Relaxed structures from a DFT study of these cases:
- Ga in place of one Si atom in the top plane of the Si-terminated IrSi(011) surface; axes b < a < c
- Ga in place of one Si atom 1.5 Å below the Si-terminated IrSi(011) surface; axes b < a < c
- Ga in place of one Si atom 2.7 Å below the Si-terminated IrSi(011) surface; axes b < a < c
- Ga in place of one Si atom 4.5 Å below the Si-terminated IrSi(011) surface; axes b < a < c

They can include metastable forms, forms that only their symmetry keeps from distorting, and reference structures, such as a clean host or a free molecule. Many lattices were held, and may come from another functional. Learned potentials proposed many of the starting structures, and made any amorphous part.

A slab (1 Ga, 32 Ir and 31 Si atoms), relaxed in rev-vdW-DF2 with the first 20 atoms held:
64
Lattice="9.0045 0 0 -2.1388 8.7468 0 0 0 24.1" pbc="T T F"
Si 1.628 0.965 5.5
Si 7.384 2.563 5.5
Si 5.061 5.339 5.5
Si 1.812 6.936 5.5
Ir 3.87 0.513 6.288
Ir 8.356 0.492 6.288
Ir 2.784 4.865 6.288
Ir 7.303 4.887 6.288
Ir 0.675 2.987 6.55
Ir 5.194 3.008 6.55
Ir -0.377 7.381 6.55
Ir 4.108 7.36 6.55
Si 6.166 0.937 7.338
Si 2.918 2.535 7.338
Si 0.594 5.311 7.338
Si 6.351 6.908 7.338
Si 2.835 0.018 8.418
Si 8.591 1.615 8.418
Si 6.268 4.391 8.418
Si 3.02 5.989 8.418
Ir -0.475 3.931 9.246
Ir 3.999 3.907 9.241
Ir -1.572 8.282 9.248
Ir 2.96 8.303 9.244
Ir 6.414 2.069 9.444
Ir 1.881 2.025 9.469
Ir 0.847 6.439 9.466
Ir 5.316 6.404 9.474
Si 4.15 1.591 10.207
Si 1.793 4.342 10.238
Si -1.423 5.968 10.218
Si 5.228 8.734 10.241
Si 0.723 0.722 11.342
Si 7.42 3.487 11.339
Si 4.153 5.116 11.331
Si 1.843 7.873 11.339
Ir 5.124 3.035 12.068
Ir -0.436 7.398 12.118
Ir 4.07 7.426 12.146
Ir 0.645 3.035 12.161
Ir 3.015 1.161 12.258
Ir 7.528 1.173 12.317
Ir 1.956 5.547 12.302
Ir 6.447 5.529 12.268
Si 2.939 3.475 13.111
Si 6.375 7.852 13.12
Si 5.241 0.726 13.162
Si -0.326 5.061 13.15
Si 5.442 4.129 14.24
Si -0.375 2.504 14.343
Si 3.032 6.851 14.293
Si -0.112 8.532 14.266
Ir 1.971 2.069 14.872
Ir 0.746 6.395 14.898
Ir 5.368 6.485 14.89
Ir 6.358 1.984 14.993
Ir 8.807 0.217 15.189
Ir 7.608 4.537 15.194
Ir 3.264 4.583 15.157
Ir 4.254 0.146 15.252
Si 4.167 2.506 15.813
Si -1.395 6.875 15.808
Si 4.378 8.452 15.807
Ga 0.935 4.109 16.006

A slab (1 Ga, 32 Ir and 31 Si atoms), relaxed in rev-vdW-DF2 with the first 20 atoms held:
64
Lattice="9.0045 0 0 -2.1388 8.7468 0 0 0 24.1" pbc="T T F"
Si 1.628 0.965 5.5
Si 7.384 2.563 5.5
Si 5.061 5.339 5.5
Si 1.812 6.936 5.5
Ir 3.87 0.513 6.288
Ir 8.356 0.492 6.288
Ir 2.784 4.865 6.288
Ir 7.303 4.887 6.288
Ir 0.675 2.987 6.55
Ir 5.194 3.008 6.55
Ir -0.377 7.381 6.55
Ir 4.108 7.36 6.55
Si 6.166 0.937 7.338
Si 2.918 2.535 7.338
Si 0.594 5.311 7.338
Si 6.351 6.908 7.338
Si 2.835 0.018 8.418
Si 8.591 1.615 8.418
Si 6.268 4.391 8.418
Si 3.02 5.989 8.418
Ir -0.477 3.932 9.246
Ir 4.001 3.912 9.247
Ir -1.572 8.28 9.248
Ir 2.959 8.309 9.24
Ir 0.842 6.44 9.428
Ir 1.883 2.036 9.469
Ir 6.42 2.068 9.457
Ir 5.312 6.402 9.461
Si 4.158 1.601 10.211
Si 1.799 4.366 10.248
Si -1.44 5.946 10.213
Si 5.229 8.72 10.241
Si 0.731 0.738 11.345
Si 1.85 7.845 11.335
Si 7.431 3.485 11.357
Si 4.182 5.079 11.354
Ir -0.452 7.365 11.972
Ir 0.655 3.044 12.143
Ir 5.154 3.013 12.134
Ir 4.077 7.404 12.137
Ir 3.025 1.158 12.239
Ir 7.542 1.151 12.314
Ir 1.982 5.525 12.341
Ir 6.464 5.515 12.311
Si 5.243 0.678 13.185
Si 2.957 3.446 13.187
Si -0.281 5.108 13.197
Si 6.402 7.833 13.169
Ga 0.029 8.436 14.224
Si -0.269 2.399 14.3
Si 5.559 4.089 14.297
Si 3.166 6.771 14.319
Ir 6.463 1.93 14.981
Ir 2.043 2.058 15.032
Ir 5.496 6.399 15.01
Ir 0.937 6.237 15.101
Ir 4.407 0.05 15.336
Ir 8.88 0.157 15.27
Ir 7.784 4.444 15.273
Ir 3.364 4.521 15.263
Si 4.293 2.417 15.834
Si -1.26 6.816 15.813
Si 1.039 3.996 15.876
Si 4.501 8.393 15.853

A slab (1 Ga, 32 Ir and 31 Si atoms), relaxed in rev-vdW-DF2 with the first 20 atoms held:
64
Lattice="9.0045 0 0 -2.1388 8.7468 0 0 0 24.1" pbc="T T F"
Si 1.628 0.965 5.5
Si 7.384 2.563 5.5
Si 5.061 5.339 5.5
Si 1.812 6.936 5.5
Ir 3.87 0.513 6.288
Ir 8.356 0.492 6.288
Ir 2.784 4.865 6.288
Ir 7.303 4.887 6.288
Ir 0.675 2.987 6.55
Ir 5.194 3.008 6.55
Ir -0.377 7.381 6.55
Ir 4.108 7.36 6.55
Si 6.166 0.937 7.338
Si 2.918 2.535 7.338
Si 0.594 5.311 7.338
Si 6.351 6.908 7.338
Si 2.835 0.018 8.418
Si 8.591 1.615 8.418
Si 6.268 4.391 8.418
Si 3.02 5.989 8.418
Ir -0.48 3.937 9.235
Ir -1.569 8.27 9.246
Ir 2.95 8.312 9.245
Ir 4.007 3.9 9.258
Ir 1.884 2.02 9.45
Ir 6.406 2.068 9.446
Ir 0.842 6.438 9.469
Ir 5.311 6.399 9.451
Si 1.812 4.332 10.216
Si -1.442 5.969 10.244
Si 5.238 8.725 10.223
Si 4.133 1.6 10.253
Si 0.756 0.708 11.343
Si 7.378 3.482 11.319
Si 1.826 7.877 11.334
Si 4.162 5.082 11.363
Ir 0.601 3.06 12.001
Ir 5.167 3.008 12.116
Ir 4.083 7.419 12.079
Ir 1.93 5.612 12.222
Ir -0.45 7.393 12.155
Ir 3.038 1.109 12.335
Ir 7.566 1.137 12.299
Ir 6.456 5.513 12.329
Si 5.296 0.693 13.139
Si -0.282 5.047 13.116
Ga 2.868 3.477 13.241
Si 6.358 7.825 13.19
Si -0.206 2.409 14.247
Si 5.5 4.095 14.31
Si 3.168 6.737 14.264
Si -0.034 8.492 14.318
Ir 6.478 1.938 14.944
Ir 0.891 6.297 14.921
Ir 5.471 6.394 15.062
Ir 4.356 0.089 15.208
Ir 2.026 2.002 15.21
Ir 7.782 4.456 15.189
Ir 8.896 0.158 15.273
Ir 3.335 4.549 15.436
Si 4.311 2.43 15.842
Si 1.015 4.041 15.845
Si -1.277 6.801 15.817
Si 4.451 8.402 15.803

A slab (1 Ga, 32 Ir and 31 Si atoms), relaxed in rev-vdW-DF2 with the first 20 atoms held:
64
Lattice="9.0045 0 0 -2.1388 8.7468 0 0 0 24.1" pbc="T T F"
Si 1.628 0.965 5.5
Si 7.384 2.563 5.5
Si 5.061 5.339 5.5
Si 1.812 6.936 5.5
Ir 3.87 0.513 6.288
Ir 8.356 0.492 6.288
Ir 2.784 4.865 6.288
Ir 7.303 4.887 6.288
Ir 0.675 2.987 6.55
Ir 5.194 3.008 6.55
Ir -0.377 7.381 6.55
Ir 4.108 7.36 6.55
Si 6.166 0.937 7.338
Si 2.918 2.535 7.338
Si 0.594 5.311 7.338
Si 6.351 6.908 7.338
Si 2.835 0.018 8.418
Si 8.591 1.615 8.418
Si 6.268 4.391 8.418
Si 3.02 5.989 8.418
Ir -1.594 8.253 9.135
Ir -0.492 3.935 9.238
Ir 3.999 3.907 9.245
Ir 2.929 8.307 9.235
Ir 1.859 2.052 9.38
Ir 6.406 2.043 9.453
Ir 0.838 6.433 9.454
Ir 5.3 6.406 9.462
Si 4.09 1.565 10.288
Si 1.8 4.347 10.285
Si -1.425 5.978 10.273
Si 5.26 8.729 10.287
Ga 0.902 0.633 11.346
Si 7.529 3.384 11.354
Si 4.281 5.031 11.353
Si 1.981 7.763 11.371
Ir 5.232 2.958 12.107
Ir 0.75 2.986 12.233
Ir -0.264 7.233 12.225
Ir 4.216 7.321 12.215
Ir 7.628 1.079 12.422
Ir 2.118 5.427 12.404
Ir 6.598 5.41 12.369
Ir 3.238 1.006 12.462
Si 3.064 3.348 13.197
Si -0.189 4.975 13.246
Si 6.516 7.738 13.188
Si 5.43 0.629 13.281
Si 5.617 3.962 14.317
Si -0.226 2.321 14.371
Si 3.212 6.712 14.364
Si 0.042 8.383 14.364
Ir 2.098 1.956 15.038
Ir 5.536 6.313 15.006
Ir 0.95 6.216 15.079
Ir 6.54 1.841 15.172
Ir 4.406 0.004 15.335
Ir 8.96 0.06 15.28
Ir 3.395 4.442 15.267
Ir 7.825 4.372 15.32
Si 4.34 2.367 15.892
Si 1.093 3.943 15.882
Si -1.235 6.727 15.883
Si 4.528 8.282 15.905
